Relaxed surfaces of TiGeO4 (Cmmm)

Miller indices refer to the conventional cell with roughly a = 6.5 Å, b = 6.5 Å, c = 2.9 Å. A slab's termination, or an adsorbate's site, needn't be the most stable one. Unless it was free, the lattice is the bulk crystal's, which may come from another functional.

A (100) slab (7 Ge, 28 O and 7 Ti atoms), relaxed in r2SCAN with the first 8 atoms held:
42
Lattice="2.8941 0 0 0 6.4195 0 0 0 36.4067" pbc="T T F"
O 1.447 0 16.289
O 1.447 3.21 16.926
Ge 1.447 0 18.203
O 0 1.221 18.203
Ti 0 3.21 18.203
O 0 5.199 18.203
O 1.447 3.21 19.481
O 1.447 0 20.117
O 1.447 0 7.363
Ti 0 0 8.455
O 0 2.044 8.459
O 0 4.376 8.459
Ge 1.447 3.21 8.764
O 1.447 0 9.891
O 1.447 3.21 10.553
Ge 1.447 0 11.724
O 0 1.239 11.819
O 0 5.181 11.819
Ti 0 3.21 11.885
O 1.447 3.21 13.108
O 1.447 0 13.718
Ti 0 0 14.985
O 0 1.995 15.011
Ge 1.447 3.21 15.042
O 0 4.425 15.011
Ti 0 0 21.422
O 0 1.995 21.396
Ge 1.447 3.21 21.365
O 0 4.425 21.396
O 1.447 0 22.689
O 1.447 3.21 23.299
Ti 0 3.21 24.522
O 0 1.239 24.588
O 0 5.181 24.588
Ge 1.447 0 24.682
O 1.447 3.21 25.854
O 1.447 0 26.516
Ge 1.447 3.21 27.642
O 0 2.044 27.948
O 0 4.376 27.948
Ti 0 0 27.952
O 1.447 0 29.043
